Relaxed structures from a DFT study of F on O's site in amorphous InGaZnO4 of low density (4.75 g/cm³)

They can include metastable forms and reference structures, such as a clean host or a free molecule. Learned potentials proposed many of the starting structures, and made any amorphous part.

A periodic cell (FGa24In24O95Zn24, charge +1), relaxed in r2SCAN:
168
Lattice="13.6523 0 0 0 13.6523 0 0 0 13.6523" pbc="T T T"
O 0.585 0.589 0.033
Zn 7.875 5.103 0.179
In 10.981 9.596 0.158
O 6.179 0.514 0.29
In 12.764 12.83 0.331
O 9.759 5.051 0.609
F 1.777 6.595 0.62
O 11.49 7.687 0.617
O 12.63 10.755 0.631
In 2.11 1.865 0.737
O 8.829 9.569 0.8
O 6.697 3.923 1.149
O 7.538 6.967 1.075
Zn 9.426 13.498 1.107
O 2.071 3.99 1.167
Ga 0.609 5.139 1.176
In 5.367 7.709 1.203
Ga 7.48 10.778 1.303
O 4.151 2.051 1.466
O 3.559 8.803 1.495
O 11.293 13.631 1.583
Zn 5.006 0.164 1.762
O 0.444 8.596 1.937
Ga 2.079 7.9 2.044
O 3.707 12.485 2.087
O 8.364 12.086 2.158
O 6.139 9.936 2.285
Ga 13.601 10.408 2.259
Ga 9.875 4.923 2.413
O 13.591 12.368 2.441
O 8.961 1.032 2.629
O 13.455 5.809 2.646
In 12.284 7.623 2.599
In 4.066 10.507 2.575
Zn 8.403 7.163 2.742
O 1.669 1.383 2.773
Zn 10.716 1.699 2.801
Ga 6.524 4.321 2.9
O 10.41 6.622 3.048
O 1.811 10.684 2.99
In 1.877 12.962 2.967
In 3.399 3.23 3.113
O 10.807 3.574 3.1
O 6.186 0.301 3.299
O 4.77 4.841 3.341
O 8.129 5.199 3.334
O 5.578 7.449 3.259
O 12.172 9.73 3.301
O 2.459 6.724 3.411
Zn 12.026 13.036 3.381
Ga 7.927 13.384 3.386
Zn 6.729 9.003 3.868
O 12.196 1.278 4.029
Ga 4.212 6.52 4.056
In 0.37 2.306 4.226
O 1.814 3.827 4.189
O 6.853 3.152 4.318
O 8.412 8.085 4.368
Ga 5.904 1.6 4.508
In 0.795 5.633 4.513
O 4.096 1.986 4.687
O 3.82 10.079 4.691
Zn 11.207 3.835 4.948
Ga 2.087 10.692 4.851
O 12.337 7.414 5.041
O 2.089 12.569 5.041
In 10.256 7.068 5.141
Zn 12.559 9.545 5.135
O 8.157 12.849 5.12
O 13.121 4.065 5.19
O 11.422 12.538 5.185
In 7.908 4.605 5.534
O 4.051 7.221 5.746
O 6.379 9.45 5.701
O 0.81 9.854 5.744
O 9.946 5.067 5.796
Ga 9.731 12.242 5.841
Ga 4.622 9.015 6.018
O 0.326 1.161 6.054
O 5.906 0.93 6.23
Zn 7.539 7.844 6.237
In 11.862 0.704 6.264
O 0.994 6.278 6.445
Ga 1.567 13.506 6.547
Ga 4.227 1.765 6.553
O 11.346 2.677 6.566
O 6.895 6.054 6.622
O 9.437 7.849 6.845
O 9.451 10.751 6.814
Zn 13.251 3.3 6.934
O 9.718 0.123 7.032
O 12.178 9.428 7.036
In 7.566 0.123 7.108
O 8.195 3.338 7.166
In 13.034 7.418 7.162
Zn 7.584 10.24 7.206
O 4.996 3.22 7.342
O 2.836 0.947 7.364
In 2.601 7.32 7.437
Zn 10.033 3.632 7.652
O 3.866 9.035 7.686
In 0.476 10.271 7.811
O 0.919 12.33 7.775
O 6.947 11.962 7.869
Ga 6.671 3.039 8.136
O 6.935 8.627 8.188
O 0.938 8.322 8.279
In 10.897 10.52 8.354
O 12.18 0.652 8.537
O 0.476 3.107 8.545
O 11.583 6.585 8.473
Ga 9.929 7.447 8.509
Zn 4.187 4.375 8.675
O 2.863 5.694 8.662
In 6.755 6.504 8.684
O 7.192 1.41 8.826
Zn 10.276 0.143 8.866
Zn 1.906 1.722 8.935
O 11.127 3.766 9.207
Zn 1.32 4.768 9.188
Zn 5.166 9.002 9.188
O 6.19 4.446 9.319
O 12.766 10.933 9.28
O 8.756 6.325 9.409
O 10.119 8.968 9.515
Zn 12.466 2.384 9.594
O 10.03 11.977 9.595
In 13.341 12.845 9.559
O 3.118 3.042 9.672
In 6.645 11.735 9.835
Ga 11.705 5.359 9.889
O 5.397 7.219 10.075
O 1.115 0.475 10.227
O 13.475 5.302 10.362
O 5.081 10.5 10.402
O 9.931 0.924 10.572
In 7.968 1.334 10.787
Ga 9.347 9.666 11.016
O 7.756 10.469 11.052
O 6.721 13.335 11.134
Zn 6.332 4.223 11.229
Ga 9.009 6.318 11.23
O 13.287 2.61 11.426
O 10.749 5.783 11.443
Ga 3.114 3.154 11.454
In 10.431 12.687 11.543
O 12.498 13.149 11.833
Ga 0.609 1.086 11.887
Ga 0.173 4.329 11.889
Zn 5.522 6.92 11.899
O 7.226 2.731 12.043
O 2.007 4.565 11.993
O 7.442 5.706 12.006
O 9.096 8.027 12.021
Zn 6 10.128 12.03
O 10.515 10.599 12.098
O 2.415 1.737 12.348
O 4.654 3.732 12.305
Ga 7.07 12.961 12.899
O 6.228 8.511 13.022
O 8.917 13.223 12.961
Zn 3.257 5.106 13.418
Zn 11.288 5.948 13.365
O 13.069 4.967 13.455
O 4.65 6.336 13.49
Ga 8.012 8.236 13.475
O 6.47 11.356 13.523
In 5.787 2.492 13.614

A periodic cell (FGa24In24O95Zn24, charge +1), relaxed in HSE06:
168
Lattice="13.6523 0 0 0 13.6523 0 0 0 13.6523" pbc="T T T"
O 0.597 0.572 0.043
In 10.98 9.601 0.141
Zn 7.879 5.104 0.184
O 6.147 0.518 0.278
In 12.765 12.833 0.339
O 9.762 5.054 0.62
F 1.763 6.595 0.612
O 11.487 7.703 0.611
O 12.61 10.764 0.634
In 2.099 1.869 0.751
O 8.825 9.572 0.802
O 2.045 3.987 1.141
O 7.528 6.973 1.067
Zn 9.434 13.495 1.122
O 6.699 3.912 1.153
Ga 0.598 5.141 1.178
In 5.351 7.707 1.184
Ga 7.482 10.784 1.308
O 4.137 2.059 1.476
O 3.558 8.811 1.494
O 11.305 13.639 1.583
Zn 5.003 0.169 1.779
O 0.444 8.597 1.923
Ga 2.078 7.904 2.03
O 3.708 12.475 2.102
Ga 13.595 10.402 2.249
O 8.36 12.09 2.164
O 6.137 9.966 2.297
Ga 9.889 4.926 2.421
O 13.593 12.353 2.444
In 12.281 7.632 2.588
In 4.066 10.504 2.579
O 8.983 1.02 2.655
O 13.462 5.827 2.651
Zn 8.407 7.151 2.733
O 1.658 1.352 2.77
Zn 10.734 1.714 2.785
Ga 6.54 4.317 2.903
O 10.418 6.63 3.044
O 1.809 10.677 2.989
In 1.875 12.942 2.957
In 3.43 3.229 3.119
O 10.829 3.584 3.098
O 5.567 7.459 3.227
O 6.207 0.325 3.301
O 4.786 4.839 3.342
O 8.141 5.192 3.328
O 12.184 9.714 3.3
O 2.469 6.719 3.385
Zn 12.035 13.044 3.384
Ga 7.937 13.38 3.401
Zn 6.722 9.01 3.869
O 12.21 1.282 4.03
Ga 4.216 6.526 4.035
O 1.816 3.808 4.136
In 0.385 2.283 4.22
O 6.863 3.166 4.332
O 8.4 8.075 4.359
Ga 5.923 1.61 4.519
In 0.822 5.608 4.493
O 4.119 2 4.693
O 3.816 10.083 4.689
Ga 2.087 10.696 4.845
Zn 11.243 3.849 4.949
O 2.085 12.569 5.029
In 10.236 7.076 5.133
O 12.295 7.437 5.067
Zn 12.572 9.536 5.141
O 8.159 12.842 5.132
O 13.163 4.041 5.189
O 11.408 12.566 5.199
In 7.921 4.608 5.543
O 4.046 7.224 5.722
O 6.37 9.443 5.705
O 9.949 5.072 5.761
O 0.813 9.875 5.752
Ga 9.729 12.254 5.871
Ga 4.614 9.013 6.012
O 0.331 1.153 6.051
O 5.915 0.923 6.229
Zn 7.527 7.84 6.238
In 11.865 0.71 6.258
O 0.985 6.321 6.389
Ga 1.576 13.496 6.541
Ga 4.239 1.753 6.555
O 11.365 2.674 6.565
O 6.901 6.043 6.628
O 9.428 7.841 6.843
Zn 13.281 3.26 6.931
O 9.461 10.772 6.857
O 9.694 0.136 7.05
In 7.554 0.109 7.121
O 12.191 9.44 7.055
O 8.2 3.361 7.181
In 13.025 7.425 7.152
Zn 7.584 10.245 7.227
O 5.002 3.206 7.342
O 2.842 0.938 7.355
In 2.592 7.305 7.414
Zn 10.044 3.607 7.658
O 3.849 9.013 7.671
In 0.49 10.259 7.816
O 0.942 12.318 7.771
O 6.934 11.966 7.896
Ga 6.674 3.047 8.136
O 6.917 8.621 8.181
O 0.938 8.309 8.259
In 10.925 10.516 8.378
O 12.195 0.647 8.531
O 11.582 6.601 8.478
Ga 9.927 7.461 8.506
O 0.497 3.101 8.556
O 2.846 5.668 8.613
Zn 4.182 4.356 8.678
In 6.756 6.508 8.681
O 7.189 1.417 8.819
Zn 10.294 0.137 8.873
Zn 1.93 1.71 8.95
O 11.139 3.773 9.211
Zn 1.314 4.775 9.219
Zn 5.139 8.987 9.187
O 6.189 4.448 9.316
O 12.805 10.934 9.285
O 8.747 6.349 9.408
O 10.11 8.979 9.517
In 13.361 12.843 9.533
Zn 12.484 2.394 9.601
O 10.104 11.98 9.612
O 3.159 3.007 9.691
In 6.572 11.746 9.845
Ga 11.696 5.372 9.891
O 5.391 7.203 10.062
O 1.109 0.463 10.241
O 13.459 5.293 10.377
O 5.048 10.49 10.41
O 9.897 0.911 10.574
In 7.948 1.327 10.774
Ga 9.321 9.681 11.009
O 7.729 10.476 11.007
O 6.711 13.334 11.137
Zn 6.337 4.211 11.227
Ga 8.994 6.334 11.225
O 13.293 2.599 11.444
O 10.732 5.799 11.435
Ga 3.121 3.132 11.467
In 10.43 12.7 11.557
Ga 0.608 1.072 11.902
Ga 0.169 4.318 11.899
Zn 5.519 6.94 11.893
O 12.478 13.153 11.868
O 7.212 2.709 12.035
O 2.004 4.554 11.956
O 7.442 5.698 12.004
O 9.063 8.041 12.011
Zn 5.995 10.142 12.036
O 10.476 10.604 12.108
O 4.651 3.72 12.32
O 2.406 1.735 12.37
Ga 7.069 12.977 12.904
O 6.222 8.519 13.026
O 8.913 13.227 12.972
Zn 3.238 5.114 13.392
Zn 11.284 5.952 13.359
O 13.066 4.963 13.457
O 4.624 6.355 13.475
Ga 8.004 8.246 13.479
O 6.49 11.364 13.52
In 5.788 2.493 13.618

A periodic cell (FGa24In24O95Zn24, charge -1), relaxed in r2SCAN:
168
Lattice="13.6523 0 0 0 13.6523 0 0 0 13.6523" pbc="T T T"
Zn 7.898 5.079 0.198
In 10.968 9.607 0.176
O 6.169 0.501 0.286
In 12.786 12.857 0.282
F 1.799 6.745 0.476
O 11.467 7.694 0.611
O 12.612 10.779 0.625
In 2.168 1.878 0.735
O 9.775 5.045 0.651
O 8.796 9.55 0.796
O 7.521 6.947 1.084
Zn 9.432 13.477 1.078
O 6.746 3.894 1.18
O 2.088 3.974 1.222
In 5.321 7.673 1.206
Ga 7.45 10.761 1.299
O 4.217 2.063 1.483
Ga 0.15 4.4 1.532
O 3.539 8.79 1.506
O 11.291 13.624 1.53
Zn 4.991 0.178 1.774
O 0.449 8.657 1.948
Ga 2.028 7.815 1.954
O 8.363 12.062 2.139
O 3.71 12.482 2.104
O 6.113 9.96 2.306
Ga 13.596 10.445 2.259
O 13.603 12.405 2.409
Ga 9.849 4.956 2.462
O 8.921 1.009 2.585
O 13.496 5.894 2.642
In 12.312 7.633 2.574
In 4.016 10.493 2.576
O 1.749 1.384 2.746
Zn 8.372 7.187 2.754
Zn 10.627 1.715 2.86
Ga 6.518 4.319 2.92
O 1.801 10.735 3.022
In 1.885 12.997 3.014
In 3.357 3.224 3.138
O 10.392 6.663 3.054
O 10.68 3.583 3.219
O 6.183 0.274 3.314
O 5.587 7.45 3.263
O 12.155 9.763 3.292
Zn 12.022 13.052 3.337
O 4.778 4.831 3.37
O 8.097 5.239 3.369
O 2.487 6.739 3.389
Ga 7.917 13.351 3.369
In 0.084 2.632 3.568
Zn 6.699 9.024 3.877
O 12.134 1.269 4.011
Ga 4.212 6.519 4.052
O 6.893 3.141 4.328
O 1.84 3.813 4.303
O 8.391 8.121 4.378
Ga 5.932 1.594 4.51
In 0.855 5.64 4.482
O 4.134 1.978 4.684
O 3.805 10.087 4.716
Ga 2.075 10.716 4.877
Zn 11.204 3.904 5.047
O 13.105 4.109 5.12
In 10.236 7.125 5.141
O 12.294 7.483 5.071
Zn 12.54 9.575 5.131
O 2.088 12.583 5.083
O 8.165 12.836 5.107
O 11.42 12.523 5.154
In 7.926 4.603 5.553
O 4.054 7.22 5.749
O 6.363 9.443 5.721
O 9.928 5.139 5.833
O 0.788 9.876 5.756
Ga 9.743 12.236 5.831
Ga 4.601 9.012 6.028
O 0.284 1.172 6.051
In 11.876 0.721 6.206
O 5.931 0.938 6.243
Zn 7.514 7.828 6.242
O 0.994 6.338 6.406
Ga 4.223 1.76 6.537
O 11.371 2.679 6.587
O 6.887 6.04 6.645
Ga 1.512 13.552 6.556
Zn 13.523 3.104 6.69
O 9.436 10.749 6.808
O 9.408 7.868 6.87
O 9.718 0.108 7.03
O 12.16 9.458 7.047
In 7.575 0.098 7.115
In 13.024 7.433 7.149
O 8.222 3.327 7.181
Zn 7.583 10.222 7.21
O 2.841 0.949 7.369
O 4.995 3.198 7.365
In 2.577 7.326 7.436
Zn 10.069 3.571 7.702
O 3.858 9.027 7.703
In 0.447 10.298 7.821
O 0.915 12.347 7.802
O 6.921 11.942 7.867
Ga 6.684 3.018 8.129
O 6.917 8.617 8.208
O 0.918 8.346 8.284
In 10.875 10.521 8.364
O 0.509 3.093 8.46
O 11.597 6.586 8.492
Ga 9.937 7.427 8.513
O 12.187 0.653 8.564
O 2.865 5.701 8.65
Zn 4.197 4.386 8.674
In 6.765 6.493 8.709
O 7.197 1.392 8.835
Zn 10.302 0.139 8.862
Zn 1.932 1.734 8.94
Zn 1.351 4.708 9.214
Zn 5.152 8.969 9.205
O 11.116 3.756 9.28
O 6.219 4.43 9.311
O 12.737 10.954 9.297
O 8.765 6.313 9.425
Zn 12.538 2.423 9.516
O 10.113 8.953 9.521
O 9.957 11.963 9.577
In 13.333 12.865 9.608
O 3.049 3.134 9.698
In 6.635 11.703 9.836
Ga 11.737 5.353 9.909
O 5.407 7.193 10.114
O 1.19 0.444 10.225
O 13.503 5.285 10.391
O 5.058 10.48 10.406
O 9.921 0.889 10.573
In 7.967 1.294 10.8
Ga 9.325 9.628 11.021
O 7.727 10.421 11.046
O 6.691 13.308 11.127
Zn 6.43 4.168 11.211
Ga 9.034 6.296 11.247
O 13.4 2.626 11.378
Ga 3.174 3.264 11.492
O 10.78 5.8 11.462
In 10.402 12.646 11.528
O 12.45 13.069 11.799
Ga 0.774 1.158 11.855
Zn 5.458 6.819 11.931
Ga 0.197 4.352 11.96
O 2.028 4.613 12.037
O 7.475 5.672 12.022
O 9.07 8.007 12.027
Zn 5.976 10.079 12.028
O 7.328 2.705 12.09
O 10.482 10.568 12.098
O 4.787 3.695 12.215
O 2.533 1.782 12.347
Ga 7.036 12.941 12.898
O 8.884 13.188 12.943
O 6.191 8.465 13.024
Zn 11.328 5.92 13.402
O 13.018 4.854 13.527
O 4.625 6.247 13.534
Ga 7.98 8.208 13.476
O 6.446 11.326 13.508
O 0.663 0.56 13.607
In 5.803 2.499 13.621
Zn 3.016 5.245 13.627

A periodic cell (FGa24In24O95Zn24, charge -1), relaxed in HSE06:
168
Lattice="13.6523 0 0 0 13.6523 0 0 0 13.6523" pbc="T T T"
Zn 7.903 5.083 0.204
In 10.967 9.614 0.153
O 6.136 0.507 0.275
In 12.787 12.865 0.281
F 1.803 6.775 0.454
O 11.464 7.713 0.596
O 12.581 10.797 0.636
In 2.159 1.887 0.746
O 9.779 5.05 0.663
O 8.792 9.556 0.796
O 7.516 6.957 1.075
Zn 9.442 13.474 1.099
O 6.747 3.888 1.182
O 2.077 3.982 1.188
In 5.308 7.679 1.19
Ga 7.452 10.769 1.305
O 4.205 2.075 1.491
Ga 0.158 4.426 1.518
O 3.545 8.813 1.502
O 11.308 13.641 1.526
Zn 4.987 0.189 1.792
Ga 2.032 7.838 1.936
O 0.45 8.67 1.911
O 8.359 12.066 2.148
O 3.707 12.483 2.131
O 6.113 9.996 2.323
Ga 13.593 10.445 2.252
O 13.612 12.396 2.409
Ga 9.865 4.96 2.47
In 12.315 7.646 2.544
O 8.953 0.991 2.624
O 13.495 5.918 2.642
In 4.017 10.501 2.586
O 1.741 1.372 2.74
Zn 8.383 7.178 2.743
Zn 10.656 1.729 2.849
Ga 6.528 4.322 2.92
O 10.405 6.673 3.046
O 1.799 10.732 3.03
In 1.881 12.994 3.022
In 3.375 3.223 3.139
O 10.702 3.591 3.217
O 5.574 7.462 3.232
O 6.207 0.305 3.312
O 12.181 9.737 3.3
Zn 12.039 13.068 3.336
O 4.786 4.833 3.365
O 8.108 5.234 3.36
O 2.489 6.75 3.361
Ga 7.926 13.347 3.389
In 0.072 2.663 3.498
Zn 6.693 9.028 3.878
O 12.174 1.279 4.008
Ga 4.209 6.526 4.027
O 6.896 3.162 4.341
O 1.846 3.82 4.257
O 8.382 8.112 4.368
Ga 5.947 1.61 4.517
In 0.863 5.631 4.464
O 4.152 1.994 4.689
O 3.806 10.092 4.717
Ga 2.077 10.716 4.878
Zn 11.232 3.91 5.052
O 13.138 4.084 5.117
In 10.224 7.13 5.131
O 12.265 7.489 5.109
Zn 12.572 9.548 5.144
O 2.083 12.579 5.085
O 8.157 12.819 5.122
O 11.393 12.558 5.158
In 7.938 4.607 5.56
O 4.048 7.221 5.723
O 6.357 9.432 5.726
O 9.928 5.145 5.788
O 0.801 9.888 5.778
Ga 9.734 12.243 5.859
Ga 4.596 9.006 6.022
O 0.275 1.115 6.122
In 11.877 0.719 6.197
O 5.938 0.931 6.236
Zn 7.506 7.822 6.241
O 0.987 6.376 6.359
Ga 4.233 1.743 6.536
O 11.373 2.662 6.581
O 6.893 6.029 6.65
Ga 1.527 13.514 6.584
Zn 13.556 3.055 6.674
O 9.447 10.763 6.845
O 9.402 7.855 6.863
In 7.556 0.08 7.127
O 9.687 0.112 7.051
O 12.178 9.463 7.071
O 8.224 3.346 7.193
In 13.018 7.431 7.154
Zn 7.582 10.224 7.23
O 2.856 0.931 7.368
O 4.999 3.18 7.365
In 2.569 7.31 7.413
Zn 10.075 3.529 7.713
O 3.844 9.001 7.689
In 0.465 10.276 7.845
O 0.965 12.307 7.84
O 6.906 11.941 7.895
Ga 6.684 3.023 8.127
O 6.901 8.607 8.204
O 0.92 8.322 8.279
In 10.901 10.512 8.387
O 0.525 3.083 8.459
O 11.591 6.592 8.496
Ga 9.932 7.434 8.508
O 12.192 0.633 8.589
O 2.853 5.677 8.601
Zn 4.193 4.368 8.67
In 6.765 6.494 8.704
O 7.188 1.395 8.825
Zn 10.314 0.119 8.873
Zn 1.948 1.721 8.947
Zn 1.349 4.702 9.222
Zn 5.128 8.953 9.205
O 11.127 3.754 9.282
O 6.218 4.429 9.307
O 12.766 10.946 9.31
O 8.755 6.33 9.423
Zn 12.554 2.42 9.518
O 10.099 8.957 9.519
O 10.009 11.95 9.596
In 13.346 12.851 9.615
O 3.069 3.115 9.711
In 6.562 11.711 9.847
Ga 11.728 5.356 9.908
O 5.4 7.175 10.1
O 1.187 0.433 10.24
O 13.491 5.278 10.391
O 5.022 10.468 10.415
O 9.88 0.869 10.576
In 7.941 1.287 10.784
Ga 9.295 9.642 11.006
O 7.696 10.425 11.004
O 6.681 13.303 11.133
Zn 6.431 4.159 11.211
Ga 9.02 6.31 11.24
O 13.414 2.623 11.39
Ga 3.181 3.252 11.5
O 10.763 5.81 11.451
In 10.39 12.652 11.541
O 12.426 13.053 11.822
Ga 0.789 1.158 11.865
Zn 5.462 6.841 11.927
Ga 0.199 4.351 11.957
O 2.029 4.611 12.005
O 7.478 5.663 12.019
O 9.038 8.02 12.014
Zn 5.967 10.097 12.039
O 7.311 2.682 12.078
O 10.44 10.569 12.101
O 4.787 3.688 12.226
O 2.535 1.785 12.367
Ga 7.035 12.957 12.906
O 6.187 8.476 13.029
O 8.881 13.184 12.962
Zn 11.322 5.923 13.389
O 13.021 4.862 13.517
O 4.611 6.269 13.523
Ga 7.975 8.22 13.479
O 6.46 11.337 13.51
O 0.668 0.556 13.608
In 5.803 2.502 13.625
Zn 3.001 5.263 13.596
